Relaxed structures: amorphous Hf65Pb25Si10 oxide

A learned potential made each cell by melting and quenching, and DFT then relaxed it at 0 K.

A cell of the glass, with its volume free (Hf24O65Pb9Si4), relaxed in r2SCAN+rVV10:
102
Lattice="11.2949 0 0 0 11.2949 0 0 0 11.2949" pbc="T T T"
Hf 7.713 9.237 0.025
O 8.185 11.191 0.031
Hf 3.509 3.395 0.135
O 8.758 2.815 0.154
O 7.15 7.208 0.155
O 1.724 2.31 0.633
Hf 11.28 8.004 0.591
O 4.642 5.184 0.735
Si 0.204 2.83 0.752
O 4.057 10.078 0.751
O 10.754 1.401 1.047
Hf 3.046 6.415 1.036
O 2.235 4.62 1.143
O 1.993 8.195 1.166
Hf 8.717 1.21 1.34
O 9.327 8.351 1.267
O 9.299 5.475 1.441
O 4.148 2.671 1.976
O 0.359 6.503 2.013
O 7.059 9.123 2.009
O 11.22 3.73 2.11
Hf 7.708 6.853 2.102
O 7.069 1.969 2.178
O 2.415 0.104 2.268
Si 10.661 5.251 2.334
O 0.148 9.383 2.318
Si 3.696 10.458 2.295
O 5.825 7.004 2.874
O 5.111 11.073 2.864
O 2.849 6.439 3.069
O 8.995 11.277 3.051
Hf 5.442 1.846 3.201
Hf 9.616 9.326 3.196
Hf 1.547 7.986 3.273
O 3.577 9.146 3.263
Pb 2.752 3.993 3.471
Pb 0.387 0.64 3.593
O 7.663 5.363 3.603
Hf 5.826 9.126 3.614
O 8.352 7.824 3.789
O 10.405 5.245 3.918
Pb 8.746 3.312 4.118
O 5.287 3.732 4.345
O 10.888 7.868 4.265
Hf 5.889 5.871 4.594
O 4.195 1.251 4.92
O 6.956 1.706 4.994
O 6.798 10.167 4.99
Hf 9.237 6.457 5.083
O 5.293 7.883 5.136
O 1.554 1.84 5.196
O 9.785 9.955 5.158
O 1.244 10.375 5.208
O 1.87 7.801 5.293
Hf 8.381 0.14 5.378
O 9.885 1.53 5.477
O 4.252 5.738 5.885
Hf 2.732 0.213 5.95
O 7.31 6.343 5.968
Hf 5.395 2.415 6.136
O 9.179 4.579 6.098
Hf 0.075 8.842 6.086
Hf 3.604 7.748 6.178
O 3.681 9.756 6.487
Pb 0.096 2.492 6.695
O 9.914 7.37 6.73
O 3.746 3.293 7.147
O 6.259 3.962 7.125
O 8.027 0.023 7.325
Pb 6 10.102 7.456
O 5.04 1.015 7.586
Hf 7.901 5.125 7.593
O 2.111 0.798 7.761
Hf 4.574 5.07 7.802
O 0.935 7.729 7.824
O 10.63 9.692 7.752
O 3.542 6.937 8.065
O 6.165 6.099 8.567
Hf 3.457 1.919 8.668
Hf 10.23 7.83 8.8
O 8.602 3.689 8.897
O 8.895 6.219 8.944
Pb 9.618 11.216 8.917
Pb 0.892 4.877 9.138
Hf 2.207 7.997 9.314
O 2.299 3.312 9.575
O 3.419 9.591 9.588
O 4.665 4.227 9.702
O 8.921 9.081 9.699
Pb 7.019 2.543 10.064
O 0.482 8.839 10.142
O 6.011 9.601 10.287
O 2.056 6.367 10.432
O 3.89 1.485 10.567
Hf 9.184 4.84 10.6
Hf 5.789 5.971 10.565
O 10.566 6.586 10.587
Si 4.514 9.246 10.736
O 11.023 3.807 10.813
O 7.202 4.692 10.984
O 4.384 7.623 11
Pb 1.882 0.157 11.29

A cell of the glass, with its volume free (Hf24O63Pb9Si3), relaxed in r2SCAN+rVV10:
99
Lattice="11.0695 0 0 0 11.0695 0 0 0 11.0695" pbc="T T T"
Hf 5.159 0.663 0.231
O 5.979 10.052 0.294
O 10.424 11.024 0.373
O 0.956 3.251 0.513
Hf 1.272 10.309 0.682
O 6.519 2.031 0.841
O 6.297 7.288 0.793
Si 8.973 0.304 1.063
Hf 10.31 4.226 1.116
Pb 9.338 7.691 1.135
Hf 2.622 2.358 1.406
O 2.566 5.389 1.432
O 0.265 8.713 1.384
O 2.781 9.178 1.448
Hf 6.394 3.962 1.52
O 8.404 10.037 1.816
O 8.388 4.313 1.941
Hf 1.772 7.35 2.038
O 1.572 0.749 2.054
O 11.009 5.874 2.126
O 4.426 0.608 2.201
O 9.06 1.476 2.161
O 4.469 3.12 2.243
O 5.401 5.36 2.48
Hf 5.775 7.325 2.667
O 3.749 7.283 2.963
O 10.63 3.387 3.051
Hf 3.497 4.9 3.136
O 7.868 7.58 3.13
O 2.214 3.239 3.207
O 5.8 9.242 3.327
O 6.743 3.107 3.403
Pb 3.559 9.891 3.391
Hf 5.47 1.614 3.604
Hf 8.684 2.848 3.583
Hf 7.756 9.665 3.697
O 1.228 8.519 3.778
O 1.855 5.938 3.944
Hf 0.087 5.1 4.125
O 7.13 0.474 4.163
O 9.783 9.607 4.224
Pb 0.965 1.848 4.307
O 9.035 4.704 4.741
Si 10.968 8.625 4.711
O 6.255 6.308 4.757
O 10.378 7.024 4.761
Hf 8.352 6.642 4.872
O 4.117 4.7 5.047
O 4.5 1.804 5.253
O 0.71 3.831 5.54
O 8.814 2.31 5.554
Si 5.534 5.126 5.639
O 7.797 8.483 5.652
Pb 2.664 7.84 5.839
O 6.4 3.778 5.89
O 0.445 8.907 6.206
Pb 8.366 0.247 6.433
O 5.034 8.715 6.414
O 8.008 6.024 6.802
Hf 8.417 3.867 6.852
Pb 2.278 4.862 6.891
O 6.241 0.487 7.01
Hf 5.276 2.219 7.086
O 5.241 5.885 7.065
Hf 6.569 7.631 7.119
Pb 1.197 10.776 7.49
O 2.881 9.366 7.596
O 3.655 0.914 7.808
O 10.092 4.539 7.809
Hf 4.848 10.121 7.816
O 4.101 3.542 8.104
O 1.503 6.927 8.143
O 6.81 3.52 8.204
O 8.978 2.243 8.315
O 6.751 9.283 8.29
Pb 10.35 6.679 8.622
O 1.61 3.913 8.88
O 0.875 1.57 9.098
Hf 5.351 5.078 9.057
O 6.453 6.761 9.051
Hf 2.834 2.194 9.245
Hf 10.694 3.187 9.232
Hf 2.605 8.092 9.381
Pb 9.557 10.343 9.398
O 5.649 1.444 9.459
O 4.494 8.923 9.484
O 3.668 6.022 9.586
O 1.347 9.677 9.778
Hf 7.453 2.455 9.911
Hf 6.475 8.471 10.282
O 8.515 8.653 10.265
O 10.95 5.185 10.372
O 6.449 4.257 10.581
Hf 2.061 5.122 10.585
O 8.201 0.614 10.681
O 9.265 3.214 10.697
O 3.417 3.433 10.776
O 3.088 0.868 10.876
O 1.762 7.154 10.964

A cell of the glass, with its volume free (Hf23O63Pb9Si4), relaxed in r2SCAN+rVV10:
99
Lattice="11.0431 0 0 0 11.0431 0 0 0 11.0431" pbc="T T T"
Hf 9.829 2.248 0.192
Pb 2.688 2.598 0.218
O 7.864 1.777 0.303
O 5.377 1.125 0.356
O 4.37 4.215 0.439
O 4.366 7.345 0.576
Si 3.446 8.683 0.596
Hf 6.12 3.148 0.701
O 10.95 6.603 0.809
O 1.869 8.506 0.815
O 0.605 1.461 0.922
O 9.806 4.056 0.974
Hf 10.945 8.486 1.439
O 6.402 9.783 1.463
Hf 8.195 10.671 1.463
O 8.992 8.896 1.637
O 3.772 9.835 1.734
O 9.647 0.996 2.079
Hf 5.329 0.21 2.212
O 2.306 3.368 2.207
Pb 2.615 5.568 2.178
O 7.036 3.974 2.268
Pb 8.787 5.515 2.446
Si 0.386 0.927 2.501
O 0.521 10.274 2.504
O 5.052 2.372 2.567
O 2.08 0.932 2.853
O 7.212 0.609 3.034
O 10.793 7.761 3.384
Hf 2.424 10.017 3.497
Hf 3.285 2.327 3.667
O 2.332 7.993 3.697
O 10.982 1.808 3.829
O 3.999 4.597 3.823
O 4.119 0.1 3.969
Hf 5.964 3.863 3.987
Hf 8.944 1.494 4.149
O 9.629 4.292 4.122
O 1.159 5.586 4.135
Si 0.992 7.216 4.275
Pb 7.724 8.124 4.375
O 7.204 5.572 4.458
O 7.391 2.745 4.805
O 9.242 10.731 4.869
O 2.03 3.001 5.143
O 1.402 10.357 5.216
O 4.593 2.607 5.355
Hf 0.206 4.017 5.375
Hf 8.284 4.453 5.799
Hf 3.447 4.554 5.804
O 0.758 7.742 5.789
O 9.648 2.576 5.894
Hf 10.627 9.617 5.915
O 9.219 8.075 5.976
O 6.234 8.257 6.041
O 5.629 4.629 6.092
Pb 5.593 10.614 6.129
O 3.853 6.482 6.316
O 10.02 5.227 6.534
O 1.64 5.127 6.589
Pb 1.878 1.096 6.799
Hf 5.733 6.603 6.977
O 10.585 0.176 7.264
O 7.74 5.96 7.342
O 0.527 2.891 7.528
O 7.672 3.304 7.459
O 3.975 9.652 7.495
Hf 5.471 3.053 7.556
Pb 2.156 7.572 7.594
O 3.462 3.495 7.687
Hf 9.64 7.024 7.726
O 5.479 1.103 7.924
Hf 9.612 2.078 7.876
O 10.821 8.804 7.88
O 8.212 0.642 8.284
Hf 1.685 4.407 8.469
O 5.614 5.053 8.533
O 0.309 6.001 8.728
O 8.458 8.498 8.68
O 5.095 7.546 8.789
Si 4.629 9.147 8.877
Hf 9.577 10.148 8.968
Hf 7.621 4.649 9.111
O 5.943 9.915 9.369
O 9.327 3.456 9.486
O 2.99 5.596 9.45
O 10.426 1.083 9.634
O 6.3 2.858 9.576
O 8.939 6.121 9.621
Hf 6.653 0.763 9.652
O 3.548 9.292 10.104
O 0.924 3.798 10.292
Hf 4.741 5.81 10.28
Pb 1.345 10.868 10.304
Hf 10.547 5.276 10.518
O 8.128 10.45 10.506
Pb 7.308 8.188 10.636
O 10.671 9.578 10.652
O 6.704 5.071 10.876

A cell of the glass, with its volume free (Hf23O63Pb9Si4), relaxed in r2SCAN+rVV10:
99
Lattice="11.1518 0 0 0 11.1518 0 0 0 11.1518" pbc="T T T"
O 1.024 8.302 0.083
Pb 0.085 4.329 0.175
O 9.094 9.053 0.251
O 5.663 9.332 0.355
O 9.33 1 0.542
O 8.876 4.13 0.514
O 5.068 5.762 0.578
Hf 7.84 2.385 0.764
O 9.969 6.381 0.963
O 7.242 7.108 1.34
Hf 10.551 8.249 1.289
Pb 4.118 2.048 1.389
Hf 2.21 9.366 1.374
O 6.35 1.422 1.737
O 0.038 2.636 1.703
O 0.299 10.265 1.74
O 3.527 7.727 1.824
O 2.843 0.082 2.041
O 1.154 4.982 2.011
Hf 8.443 5.509 2.044
O 7.003 4.022 2.13
Hf 10.31 0.793 2.254
Hf 5.417 6.764 2.296
O 1.084 7.928 2.659
O 8.694 2.113 2.807
Hf 2.383 6.291 2.828
Pb 6.42 10.468 2.804
O 2.429 2.761 3.304
O 4.224 5.339 3.263
O 9.855 8.13 3.318
O 9.059 10.646 3.26
Hf 0.516 3.544 3.448
O 9.832 4.899 3.429
O 4.862 2.387 3.567
O 6.932 6.162 3.637
Hf 6.967 2.737 3.66
Hf 2.346 0.727 3.879
O 0.388 1.315 3.894
O 5.169 8.195 3.877
Si 9.08 9.302 4.148
O 4.328 10.849 4.18
O 1.929 4.946 4.484
O 2.567 7.394 4.515
O 1.914 9.992 4.52
O 6.861 0.891 4.589
Hf 3.689 3.799 4.605
O 7.558 9.038 4.568
Hf 0.617 8.395 4.654
Hf 6.56 7.352 5.235
Hf 3.738 9.052 5.177
O 7.93 3.922 5.302
Hf 9.654 5.363 5.413
O 10.158 9.485 5.405
O 10.968 3.576 5.466
O 0.162 6.613 5.528
Hf 5.115 0.993 5.565
O 3.14 1.719 5.638
O 5.586 3.236 5.614
O 8.565 6.96 5.728
Pb 9.149 0.927 5.883
O 4.55 7.46 6.244
Hf 2.184 6.307 6.306
Si 6.716 4.114 6.414
O 3.536 4.691 6.476
O 1.853 8.395 6.546
O 6.35 5.675 6.637
O 4.634 10.315 6.59
O 8.248 10.451 7.113
O 6.73 8.276 7.154
O 6.259 1.006 7.283
Hf 11.054 3.481 7.431
O 9.624 4.893 7.435
Pb 9.124 8.378 7.433
O 1.202 5.165 7.701
O 10.031 1.853 7.845
Hf 6.369 10.165 7.844
O 6.996 3.481 7.872
Pb 2.628 0.951 7.951
Hf 5.289 6.942 8.111
O 3.178 6.596 8.315
O 4.112 2.55 8.353
O 1.552 2.802 8.433
Hf 2.987 4.327 8.465
Hf 5.986 2.066 8.996
Pb 1.971 8.444 8.972
O 4.852 8.802 9.039
O 5.08 5.122 9.068
Pb 8.189 4.952 9.314
O 7.03 6.988 9.428
O 7.449 9.863 9.502
O 5.149 0.138 9.571
Pb 9.394 0.156 9.587
O 7.706 1.721 9.948
Si 4.717 9.877 10.299
O 3.226 4.259 10.516
Si 4.81 4.656 10.629
O 5.803 3.328 10.741
Hf 7.344 8.368 10.843
O 3.173 9.901 10.772

A cell of the glass, with its volume free (Hf24O63Pb9Si3), relaxed in r2SCAN+rVV10:
99
Lattice="11.3646 0 0 0 11.3646 0 0 0 11.3646" pbc="T T T"
O 5.678 2.391 0.144
O 9.158 1.541 0.439
Pb 8.84 10.341 0.399
O 3.803 5.379 0.529
O 7.793 6.958 0.509
Pb 1.217 7.746 0.524
O 0.077 2.995 0.638
Hf 5.18 9.851 0.638
O 0.728 0.426 0.77
O 1.308 5.247 0.815
O 2.849 2.791 0.993
O 2.983 9.776 0.983
O 4.98 7.741 1.113
Hf 10.7 4.869 1.221
Hf 4.592 1.676 1.647
O 6.991 9.281 1.644
O 6.289 5.193 2.013
Hf 1.202 2.019 2.075
O 10.813 6.662 2.079
Hf 6.706 7.231 2.094
Hf 2.874 4.916 2.209
Hf 8.695 1.838 2.312
O 9.18 3.95 2.391
O 5.086 11.025 2.413
O 2.791 0.95 2.732
O 6.668 1.759 2.847
O 4.527 3.369 2.807
O 8.586 11.273 2.76
O 2.187 6.741 2.978
O 10.801 1.641 3.178
O 1.492 3.738 3.188
Pb 2.955 10.212 3.152
Si 5.559 4.534 3.291
Hf 6.915 10.418 3.363
O 7.937 6.479 3.736
O 4.388 5.566 3.77
O 6.104 8.454 3.821
Hf 0.358 6.947 3.888
O 11.32 8.839 4.177
Hf 8.83 4.694 4.292
O 6.681 4.063 4.378
O 10.687 5.301 4.44
O 8.817 2.351 4.473
Si 10.312 1.588 4.755
Pb 3.52 7.316 4.899
O 8.193 9.679 4.943
Hf 6.626 2.038 4.975
O 6.27 0.046 5.052
O 10.258 0.085 5.295
Hf 7.344 7.791 5.274
Pb 1.305 4.166 5.562
O 1.539 6.686 5.576
Hf 10.241 9.482 5.71
O 11.171 2.425 5.815
O 4.97 2.354 5.934
O 9.284 7.54 5.964
O 9.082 4.335 6.354
O 6.961 6.19 6.437
O 7.728 1.539 6.669
Hf 7.407 10.824 6.724
O 6.539 8.911 6.832
O 2.545 2.542 7.033
O 0.185 9.259 7.238
Si 4.138 2.724 7.295
Hf 8.888 6.122 7.396
O 9.119 10.109 7.449
Pb 0.946 1.062 7.566
O 4.502 4.304 7.552
Hf 8.668 2.837 7.948
Hf 5.956 5.505 8.154
Pb 2.353 8.301 8.151
O 7.825 4.553 8.501
O 10.177 7.078 8.549
O 5.002 7.214 8.498
O 6.399 10.861 8.459
O 4.607 1.835 8.565
O 10.41 2.506 8.83
O 7.585 6.946 8.844
Hf 6.525 8.783 8.86
Hf 10.449 9.409 8.956
O 7.529 2.091 9.389
O 1.473 9.77 9.653
O 1.463 1.395 9.837
O 8.375 9.063 9.761
O 10.389 11.176 9.814
Hf 5.918 1.063 9.894
O 2.575 7 9.997
O 5.648 5.289 10.128
O 5.026 8.925 10.213
Hf 9.104 7.089 10.384
Pb 2.421 4.032 10.476
Hf 10.848 1.584 10.593
Hf 4.454 6.854 10.654
O 10.601 8.359 10.783
O 9.876 5.294 10.906
Hf 2.163 11.142 10.908
O 4.144 0.337 11.177
O 6.64 11.011 11.174
Pb 7.199 4.111 11.276

A cell of the glass, with its volume free (Hf23O63Pb9Si4), relaxed in r2SCAN+rVV10:
99
Lattice="11.3596 0 0 0 11.3596 0 0 0 11.3596" pbc="T T T"
Pb 1.196 2.223 0.027
O 7.418 3.097 0.2
O 10.39 9.798 0.155
O 10.829 5.88 0.788
O 4.31 11.007 0.849
O 4.585 3.964 0.97
Hf 1.395 6.648 1.048
O 7.046 5.768 1.135
O 10.059 3.297 1.248
Hf 8.97 5.211 1.416
Hf 0.543 10.106 1.356
O 1.655 8.491 1.551
O 2.293 5.187 2.234
Pb 5.47 7.005 2.234
Si 3.734 0.008 2.299
O 3.066 1.523 2.324
Pb 6.943 1.733 2.266
O 11.202 0.387 2.391
Hf 3.515 3.484 2.573
O 9.123 6.669 2.889
O 2.377 10.634 2.878
O 8.485 4.127 3.094
O 10.498 9.115 3.077
Hf 10.226 2.855 3.241
O 1.081 3.011 3.17
O 0.45 6.768 3.169
O 4.951 11.208 3.342
O 8.784 1.494 3.506
O 5.225 2.973 3.525
Si 10.38 7.545 3.497
O 7.904 10.519 3.699
Hf 1.338 1.007 3.799
Hf 1.237 4.981 4.003
O 6.38 8.218 3.98
Hf 9.812 11.072 3.994
O 5.516 5.788 4.119
O 10.631 4.527 4.319
Hf 6.17 10.119 4.437
O 3.127 4.195 4.48
Pb 2.105 8.854 4.56
O 10.936 1.537 4.707
Hf 8.653 5.391 4.801
O 0.565 10.603 4.794
O 10.062 7.219 5.076
Hf 5.122 4.076 5.21
O 2.648 1.182 5.271
O 4.445 8.969 5.419
O 7.225 4.055 5.514
Hf 5.614 7.22 5.693
O 1.349 5.88 5.829
O 7.51 6.687 6
O 9.555 10.651 5.96
O 6.226 10.778 6.375
O 4.426 5.682 6.478
Pb 7.47 2.055 6.575
O 9.558 5.008 6.601
O 2.538 10.173 6.612
Si 2.522 0.479 6.704
Hf 11.35 10.36 6.795
O 5.291 2.83 6.854
Hf 10.921 6.569 6.856
O 0.432 8.41 6.897
Hf 4.595 9.867 7.303
O 1.049 0.688 7.395
O 2.475 3.343 7.39
Hf 2.61 5.348 7.426
O 5.752 8.266 7.499
O 3.817 0.697 7.63
Pb 8.069 9.505 7.561
Pb 0.182 2.891 7.712
Pb 7.768 5.556 8.054
O 0.692 5.585 8.26
O 9.747 6.853 8.546
O 10.386 10.221 8.533
Hf 4.143 2.634 8.595
O 3.118 6.992 8.66
O 8.386 2.56 8.913
Pb 1.569 8.727 9.194
O 3.827 9.768 9.216
O 7.819 11.116 9.193
O 3.498 4.625 9.264
O 5.835 3.305 9.548
O 5.171 0.906 9.747
O 2.747 1.781 9.871
Si 3.811 6.138 9.904
Hf 7.02 1.529 10.007
O 11.22 3.813 9.967
Hf 10.772 5.808 9.984
O 5.417 6.178 10.119
O 10.818 1.342 10.152
Hf 9.685 11.055 10.199
Hf 3.52 11.31 10.397
O 0.732 7.188 10.521
O 8.943 4.975 10.628
Hf 9.47 2.899 10.691
Hf 6.024 4.548 11.17
O 8.524 0.999 11.313
O 3.102 6.425 11.315
O 1.671 11.058 11.347
